Relaxed structures: P-3m1 BaMg2P2(10-11) on Pm-3m CsPbBr3(100)

4 cells of BaMg2P2(10-11) on 4 of CsPbBr3(100), with [1-210] along [011]; the film is strained by −1.7% and −4.4% in the plane and +1.2% along its normal. The learned potential PET-MAD placed the film on the substrate, for up to three pairs of terminations. DFT then relaxed up to 6 Å on each side of the interface, with the rest of the substrate held and the rest of the film rigid, and the same atoms of each slab alone.

The interface (28 Ba, 48 Br, 16 Cs, 56 Mg, 56 P and 16 Pb atoms), relaxed in r2SCAN+rVV10:
220
Lattice="5.8804 5.8804 0 -11.7609 11.7609 0 0 0 60.48" pbc="T T F"
Br 2.912 2.928 7.737
Br -2.968 8.808 7.737
Br 2.912 8.808 7.737
Br -2.968 14.689 7.737
Cs -0.006 5.877 8.388
Cs 5.874 5.877 8.388
Cs -5.887 11.757 8.388
Cs -0.006 11.757 8.388
Pb 2.93 2.939 10.633
Pb -2.951 8.819 10.633
Pb 2.93 8.819 10.633
Pb -2.951 14.7 10.633
Br -0.009 2.929 10.831
Br -2.959 5.877 10.827
Br 2.921 5.877 10.827
Br -5.889 8.809 10.831
Br -0.009 8.809 10.831
Br -8.84 11.757 10.827
Br -2.959 11.758 10.827
Br -5.889 14.69 10.831
Cs 0 0 13.706
Br -2.94 2.94 13.706
Br 2.94 2.94 13.706
Cs -5.88 5.88 13.706
Cs 0 5.88 13.706
Br -8.821 8.821 13.706
Br -2.94 8.821 13.706
Cs -5.88 11.761 13.706
Pb -2.94 2.94 16.647
Br 0 2.94 16.647
Pb 2.94 2.94 16.647
Br -2.94 5.88 16.647
Br 2.94 5.88 16.647
Pb -8.821 8.821 16.647
Br -5.88 8.821 16.647
Pb -2.94 8.821 16.647
Br 0 8.821 16.647
Br -8.821 11.761 16.647
Br -2.94 11.761 16.647
Br -5.88 14.701 16.647
Cs 0 0 19.587
Br -2.94 2.94 19.587
Br 2.94 2.94 19.587
Cs -5.88 5.88 19.587
Cs 0 5.88 19.587
Br -8.821 8.821 19.587
Br -2.94 8.821 19.587
Cs -5.88 11.761 19.587
Pb -2.94 2.94 22.527
Br 0 2.94 22.527
Pb 2.94 2.94 22.527
Br -2.94 5.88 22.527
Br 2.94 5.88 22.527
Pb -8.821 8.821 22.527
Br -5.88 8.821 22.527
Pb -2.94 8.821 22.527
Br 0 8.821 22.527
Br -8.821 11.761 22.527
Br -2.94 11.761 22.527
Br -5.88 14.701 22.527
Cs 5.818 5.873 25.116
Cs -5.611 11.764 25.082
Cs -0.08 5.717 25.237
Cs -5.874 5.959 25.334
Br 2.956 8.716 25.443
Br -8.736 8.906 25.448
Br 2.896 2.952 25.483
Br -3.05 8.856 25.514
Br -0.105 8.467 27.964
Br -3.201 5.735 28.108
Br -7.647 11.957 28.053
Br -0.024 2.248 28.206
Br -2.954 11.859 28.152
Br -5.799 15.489 28.198
Br 2.292 5.692 28.258
Br -5.83 8.547 28.434
Pb 2.804 8.593 28.448
Pb -8.628 9.238 28.419
Pb 2.816 2.831 28.675
Pb -2.847 9.01 28.727
Mg -0.257 7.888 30.648
Mg -3.311 5.26 30.669
Mg -7.6 12.252 30.725
Mg -5.075 15.355 30.7
P 2.058 8.658 31.314
P -8.453 9.956 31.33
Ba -2.15 12.648 31.252
Ba -0.642 2.44 31.431
Ba 2.222 5.443 31.533
P -0.939 5.633 31.455
Ba -5.227 9.784 31.509
P -5.356 12.967 31.483
P -2.004 9.508 31.606
P -9.253 13.992 31.606
P -4.941 6.687 31.927
P -6.474 16.983 31.969
Mg 0.358 10.219 32.584
Mg -9.986 11.646 32.6
Mg -2.575 7.233 32.691
Mg -6.987 14.588 32.716
Mg -0.636 5.306 33.991
Mg 2.341 8.243 33.978
Mg -8.019 9.653 33.969
Mg -5.042 12.639 33.994
P -1.207 2.95 34.789
P 1.725 5.891 34.785
P -5.656 10.276 34.77
P -2.701 13.21 34.795
Ba 1.928 2.734 34.996
Ba 4.877 5.673 35.045
Ba -5.435 7.126 35.014
Ba -2.496 10.082 34.973
P -2.256 6.924 35.249
P 0.679 9.823 35.158
P -9.587 11.324 35.171
P -6.683 14.256 35.258
Mg -2.841 4.55 36.013
Mg 0.1 7.49 36.013
Mg -7.251 11.901 36.013
Mg -4.311 14.841 36.013
Mg -0.921 2.637 37.407
Mg 2.019 5.577 37.407
Mg -5.331 9.987 37.407
Mg -2.391 12.928 37.407
P 1.422 3.232 38.229
P 4.362 6.172 38.229
P -5.928 7.642 38.229
P -2.988 10.582 38.229
Ba -2.769 7.42 38.417
Ba 0.172 10.36 38.417
Ba -10.119 11.83 38.417
Ba -7.179 14.77 38.417
P -2.548 4.26 38.605
P 0.392 7.2 38.605
P -6.958 11.61 38.605
P -4.018 14.55 38.605
Mg -0.205 4.855 39.428
Mg 2.735 7.795 39.428
Mg -7.556 9.265 39.428
Mg -4.616 12.206 39.428
Mg 1.714 2.942 40.823
Mg 4.655 5.882 40.823
Mg -5.636 7.352 40.823
Mg -2.696 10.292 40.823
P -3.293 7.947 41.645
P -0.353 10.887 41.645
P -10.644 12.357 41.645
P -7.704 15.298 41.645
Ba -3.074 4.785 41.833
Ba -0.133 7.725 41.833
Ba -7.484 12.135 41.833
Ba -4.544 15.075 41.833
P 0.087 4.565 42.021
P 3.028 7.505 42.021
P -7.263 8.975 42.021
P -4.323 11.915 42.021
Mg -0.51 2.22 42.844
Mg 2.43 5.16 42.844
Mg -4.92 9.57 42.844
Mg -1.98 12.51 42.844
Mg -3.001 7.657 44.239
Mg -0.061 10.597 44.239
Mg -10.351 12.067 44.239
Mg -7.411 15.008 44.239
P -3.598 5.312 45.061
P -0.658 8.252 45.061
P -8.008 12.662 45.061
P -5.068 15.602 45.061
Ba -0.438 5.09 45.249
Ba 2.502 8.03 45.249
Ba -7.789 9.5 45.249
Ba -4.849 12.44 45.249
P -0.217 1.929 45.437
P 2.723 4.87 45.437
P -4.628 9.28 45.437
P -1.688 12.22 45.437
Mg 2.125 2.525 46.26
Mg 5.065 5.465 46.26
Mg -5.226 6.935 46.26
Mg -2.285 9.875 46.26
Mg -3.306 5.022 47.655
Mg -0.366 7.962 47.655
Mg -7.716 12.372 47.655
Mg -4.776 15.312 47.655
P -0.953 5.609 48.425
P 1.988 8.549 48.425
P -8.303 10.019 48.425
P -5.363 12.959 48.425
Ba -0.721 2.435 48.637
Ba 2.219 5.376 48.637
Ba -5.131 9.786 48.637
Ba -2.191 12.726 48.637
P -4.916 6.632 48.901
P -1.976 9.572 48.901
P -9.327 13.982 48.901
P -6.386 16.923 48.901
Mg -2.56 7.215 49.696
Mg 0.381 10.155 49.696
Mg -9.91 11.625 49.696
Mg -6.97 14.565 49.696
Mg -0.582 5.239 50.951
Mg 2.358 8.18 50.951
Mg -7.933 9.65 50.951
Mg -4.992 12.59 50.951
P -1.204 2.921 51.803
P 1.736 5.861 51.803
P -5.615 10.272 51.803
P -2.675 13.212 51.803
Ba 1.912 2.746 52.198
Ba 4.852 5.687 52.198
Ba -5.438 7.157 52.198
Ba -2.498 10.097 52.198
P -2.24 6.901 52.286
P 0.7 9.841 52.286
P -9.59 11.311 52.286
P -6.65 14.252 52.286
Mg -2.822 4.541 52.77
Mg 0.118 7.481 52.77
Mg -7.233 11.892 52.77
Mg -4.293 14.832 52.77

The strained slab of P-3m1 BaMg2P2(10-11) alone (28 Ba, 56 Mg and 56 P atoms), relaxed in r2SCAN+rVV10:
140
Lattice="5.8804 5.8804 0 -11.7609 11.7609 0 0 0 35.84" pbc="T T F"
Mg -3.326 5.04 6.982
Mg -0.386 7.98 6.983
Mg -7.736 12.391 6.983
Mg -4.795 15.331 6.982
P -0.969 5.622 7.472
P 1.972 8.563 7.473
P -8.319 10.033 7.473
P -5.378 12.973 7.472
Ba -0.709 2.424 7.559
Ba 2.231 5.364 7.564
Ba -5.119 9.774 7.559
Ba -2.179 12.715 7.559
P -4.945 6.659 7.945
P -2.005 9.599 7.945
P -9.355 14.008 7.945
P -6.415 16.949 7.944
Mg -2.628 7.282 8.799
Mg 0.312 10.222 8.799
Mg -9.979 11.691 8.799
Mg -7.038 14.632 8.799
Mg -0.655 5.303 10.061
Mg 2.286 8.244 10.061
Mg -8.005 9.713 10.061
Mg -5.065 12.653 10.061
P -1.239 2.948 10.857
P 1.701 5.888 10.857
P -5.65 10.298 10.857
P -2.71 13.238 10.857
Ba 1.917 2.731 11.119
Ba 4.856 5.672 11.121
Ba -5.434 7.142 11.12
Ba -2.494 10.082 11.119
P -2.262 6.91 11.327
P 0.677 9.85 11.327
P -9.614 11.32 11.328
P -6.673 14.26 11.327
Mg -2.852 4.557 12.101
Mg 0.088 7.497 12.101
Mg -7.263 11.907 12.101
Mg -4.322 14.847 12.101
Mg -0.933 2.643 13.496
Mg 2.007 5.584 13.496
Mg -5.343 9.994 13.496
Mg -2.403 12.934 13.496
P 1.41 3.238 14.318
P 4.351 6.179 14.318
P -5.94 7.649 14.318
P -3 10.589 14.318
Ba -2.78 7.426 14.506
Ba 0.16 10.367 14.506
Ba -10.131 11.837 14.506
Ba -7.191 14.777 14.506
P -2.56 4.266 14.694
P 0.381 7.207 14.694
P -6.97 11.617 14.694
P -4.03 14.557 14.694
Mg -0.217 4.862 15.517
Mg 2.723 7.802 15.517
Mg -7.568 9.272 15.517
Mg -4.627 12.212 15.517
Mg 1.702 2.948 16.912
Mg 4.643 5.888 16.912
Mg -5.648 7.359 16.912
Mg -2.708 10.299 16.912
P -3.305 7.954 17.733
P -0.365 10.894 17.733
P -10.655 12.364 17.733
P -7.715 15.304 17.733
Ba -3.085 4.791 17.921
Ba -0.145 7.731 17.921
Ba -7.496 12.142 17.921
Ba -4.556 15.082 17.921
P 0.076 4.571 18.109
P 3.016 7.511 18.109
P -7.275 8.982 18.109
P -4.335 11.922 18.109
Mg -0.522 2.226 18.933
Mg 2.418 5.167 18.933
Mg -4.932 9.577 18.933
Mg -1.992 12.517 18.933
Mg -3.013 7.664 20.327
Mg -0.073 10.604 20.327
Mg -10.363 12.074 20.327
Mg -7.423 15.014 20.327
P -3.61 5.318 21.149
P -0.67 8.259 21.149
P -8.02 12.669 21.149
P -5.08 15.609 21.149
Ba -0.45 5.096 21.337
Ba 2.49 8.036 21.337
Ba -7.801 9.506 21.337
Ba -4.861 12.447 21.337
P -0.229 1.936 21.525
P 2.711 4.876 21.525
P -4.64 9.287 21.525
P -1.7 12.227 21.525
Mg 2.113 2.531 22.348
Mg 5.053 5.471 22.348
Mg -5.237 6.941 22.348
Mg -2.297 9.882 22.348
Mg -3.318 5.028 23.743
Mg -0.377 7.968 23.743
Mg -7.728 12.379 23.743
Mg -4.788 15.319 23.743
P -0.964 5.615 24.514
P 1.976 8.556 24.514
P -8.315 10.026 24.514
P -5.375 12.966 24.514
Ba -0.733 2.442 24.725
Ba 2.207 5.382 24.725
Ba -5.143 9.793 24.725
Ba -2.203 12.733 24.725
P -4.928 6.638 24.99
P -1.988 9.579 24.99
P -9.338 13.989 24.99
P -6.398 16.929 24.99
Mg -2.571 7.221 25.784
Mg 0.369 10.162 25.784
Mg -9.922 11.632 25.784
Mg -6.982 14.572 25.784
Mg -0.594 5.246 27.039
Mg 2.346 8.186 27.039
Mg -7.944 9.656 27.039
Mg -5.004 12.597 27.039
P -1.216 2.928 27.891
P 1.724 5.868 27.891
P -5.627 10.278 27.891
P -2.686 13.219 27.891
Ba 1.9 2.753 28.286
Ba 4.84 5.693 28.286
Ba -5.45 7.163 28.286
Ba -2.51 10.104 28.286
P -2.252 6.908 28.374
P 0.689 9.848 28.374
P -9.602 11.318 28.374
P -6.662 14.258 28.374
Mg -2.834 4.548 28.858
Mg 0.106 7.488 28.858
Mg -7.245 11.898 28.858
Mg -4.304 14.838 28.858

The interface (28 Ba, 48 Br, 16 Cs, 56 Mg, 56 P and 16 Pb atoms), relaxed in r2SCAN+rVV10:
220
Lattice="5.8804 5.8804 0 -11.7609 11.7609 0 0 0 60.48" pbc="T T F"
Pb 2.931 2.936 7.677
Pb -2.95 8.816 7.677
Pb 2.931 8.816 7.677
Pb -2.95 14.697 7.677
Br -0.008 2.933 8.043
Br -2.949 5.874 8.043
Br 2.932 5.874 8.043
Br -5.888 8.814 8.043
Br -0.008 8.814 8.043
Br -8.829 11.754 8.043
Br -2.949 11.754 8.043
Br -5.888 14.694 8.043
Br 2.932 2.935 10.506
Cs -0.001 5.877 10.525
Cs 5.879 5.877 10.525
Br -2.949 8.816 10.506
Br 2.932 8.816 10.506
Cs -5.882 11.757 10.525
Cs -0.001 11.757 10.525
Br -2.949 14.696 10.506
Pb -2.94 2.94 13.502
Br 0 2.94 13.502
Pb 2.94 2.94 13.502
Br -2.94 5.88 13.502
Br 2.94 5.88 13.502
Pb -8.821 8.821 13.502
Br -5.88 8.821 13.502
Pb -2.94 8.821 13.502
Br 0 8.821 13.502
Br -8.821 11.761 13.502
Br -2.94 11.761 13.502
Br -5.88 14.701 13.502
Cs 0 0 16.443
Br -2.94 2.94 16.443
Br 2.94 2.94 16.443
Cs -5.88 5.88 16.443
Cs 0 5.88 16.443
Br -8.821 8.821 16.443
Br -2.94 8.821 16.443
Cs -5.88 11.761 16.443
Pb -2.94 2.94 19.383
Br 0 2.94 19.383
Pb 2.94 2.94 19.383
Br -2.94 5.88 19.383
Br 2.94 5.88 19.383
Pb -8.821 8.821 19.383
Br -5.88 8.821 19.383
Pb -2.94 8.821 19.383
Br 0 8.821 19.383
Br -8.821 11.761 19.383
Br -2.94 11.761 19.383
Br -5.88 14.701 19.383
Cs 0 0 22.323
Br -2.94 2.94 22.323
Br 2.94 2.94 22.323
Cs -5.88 5.88 22.323
Cs 0 5.88 22.323
Br -8.821 8.821 22.323
Br -2.94 8.821 22.323
Cs -5.88 11.761 22.323
Br 3.184 5.864 24.974
Br -0.024 8.659 25.047
Br -8.876 11.76 24.981
Br -5.903 8.766 25.065
Br -3.106 11.741 25.144
Br -0.022 3.28 25.338
Pb -2.959 8.765 25.298
Pb 2.912 8.754 25.302
Pb -8.825 14.687 25.322
Pb -2.946 14.695 25.264
Br -5.891 14.728 25.382
Br -3.209 5.838 25.517
Cs -0.006 0.298 27.596
Cs -0.42 11.786 27.643
Cs -6.065 11.698 27.713
Cs -0.202 6.122 27.907
Br 2.812 8.175 28.223
Br -8.436 8.856 28.219
Br -2.622 8.913 28.214
Br -8.753 14.135 28.232
Mg 2.845 7.085 30.741
Mg -7.53 8.527 30.751
Mg -0.006 3.95 31.081
Mg -4.388 11.318 31.111
P -0.639 1.608 31.412
P 2.303 4.705 31.411
P -5.137 9.006 31.422
P -2.056 12 31.414
Ba -9.181 13.21 31.441
Ba -1.891 8.773 31.468
Ba -4.79 5.864 31.629
Ba -6.311 16.091 31.575
P -1.655 5.628 31.839
P 1.217 8.631 31.896
P -9.087 10.118 31.933
P -6.058 12.968 31.867
Mg -2.328 3.294 32.728
Mg 0.673 6.308 32.72
Mg -6.753 10.647 32.739
Mg -3.734 13.658 32.743
Mg -0.307 1.337 34.009
Mg 2.602 4.311 34.01
Mg -4.753 8.714 34.018
Mg -1.789 11.639 34.015
P -5.313 6.348 34.831
P -2.389 9.286 34.812
P -9.725 13.711 34.814
P -6.795 16.631 34.824
Ba -2.153 6.131 35.05
Ba 0.765 9.073 35.075
Ba -9.523 10.559 35.082
Ba -6.575 13.475 35.052
P -1.932 2.955 35.267
P 1.001 5.909 35.284
P -6.351 10.313 35.291
P -3.399 13.251 35.28
Mg 0.42 3.546 36.066
Mg 3.36 6.487 36.066
Mg -6.931 7.957 36.066
Mg -3.99 10.897 36.066
Mg -5.011 6.043 37.461
Mg -2.071 8.984 37.461
Mg -9.421 13.394 37.461
Mg -6.481 16.334 37.461
P -2.668 6.638 38.282
P 0.272 9.579 38.282
P -10.018 11.049 38.282
P -7.078 13.989 38.282
Ba -2.448 3.476 38.47
Ba 0.492 6.416 38.47
Ba -6.859 10.826 38.47
Ba -3.918 13.767 38.47
P 0.713 3.256 38.658
P 3.653 6.196 38.658
P -6.638 7.666 38.658
P -3.698 10.607 38.658
Mg 0.115 0.911 39.482
Mg 3.055 3.851 39.482
Mg -4.295 8.262 39.482
Mg -1.355 11.202 39.482
Mg -2.376 6.348 40.876
Mg 0.565 9.289 40.876
Mg -9.726 10.759 40.876
Mg -6.786 13.699 40.876
P -2.973 4.003 41.698
P -0.033 6.944 41.698
P -7.383 11.354 41.698
P -4.443 14.294 41.698
Ba 0.187 3.781 41.886
Ba 3.127 6.721 41.886
Ba -7.164 8.191 41.886
Ba -4.223 11.132 41.886
P 0.408 0.621 42.074
P 3.348 3.561 42.074
P -4.003 7.971 42.074
P -1.062 10.912 42.074
Mg -4.6 5.626 42.897
Mg -1.66 8.567 42.897
Mg -9.011 12.977 42.897
Mg -6.07 15.917 42.897
Mg -2.681 3.713 44.292
Mg 0.26 6.653 44.292
Mg -7.091 11.064 44.292
Mg -4.151 14.004 44.292
P -0.338 4.308 45.114
P 2.603 7.248 45.114
P -7.688 8.719 45.114
P -4.748 11.659 45.114
Ba -0.118 1.146 45.302
Ba 2.822 4.086 45.302
Ba -4.528 8.496 45.302
Ba -1.588 11.436 45.302
P -4.308 5.336 45.49
P -1.367 8.276 45.49
P -8.718 12.687 45.49
P -5.778 15.627 45.49
Mg -1.965 5.931 46.313
Mg 0.975 8.872 46.313
Mg -9.316 10.342 46.313
Mg -6.375 13.282 46.313
Mg -0.045 4.018 47.708
Mg 2.895 6.958 47.708
Mg -7.396 8.428 47.708
Mg -4.456 11.369 47.708
P -0.632 1.665 48.478
P 2.308 4.605 48.478
P -5.043 9.015 48.478
P -2.102 11.956 48.478
Ba -4.811 5.842 48.69
Ba -1.871 8.782 48.69
Ba -9.221 13.193 48.69
Ba -6.281 16.133 48.69
P -1.656 5.628 48.955
P 1.284 8.569 48.955
P -9.006 10.039 48.955
P -6.066 12.979 48.955
Mg -2.239 3.271 49.749
Mg 0.701 6.211 49.749
Mg -6.65 10.622 49.749
Mg -3.71 13.562 49.749
Mg -0.262 1.296 51.004
Mg 2.678 4.236 51.004
Mg -4.672 8.646 51.004
Mg -1.732 11.586 51.004
P -5.294 6.328 51.856
P -2.354 9.268 51.856
P -9.705 13.678 51.856
P -6.765 16.619 51.856
P -1.919 2.957 52.339
P 1.021 5.897 52.339
Ba -2.178 6.153 52.251
Ba 0.762 9.093 52.251
P -6.33 10.308 52.339
Ba -9.528 10.563 52.251
P -3.39 13.248 52.339
Ba -6.588 13.504 52.251
Mg 0.438 3.538 52.823
Mg 3.378 6.478 52.823
Mg -6.912 7.948 52.823
Mg -3.972 10.888 52.823
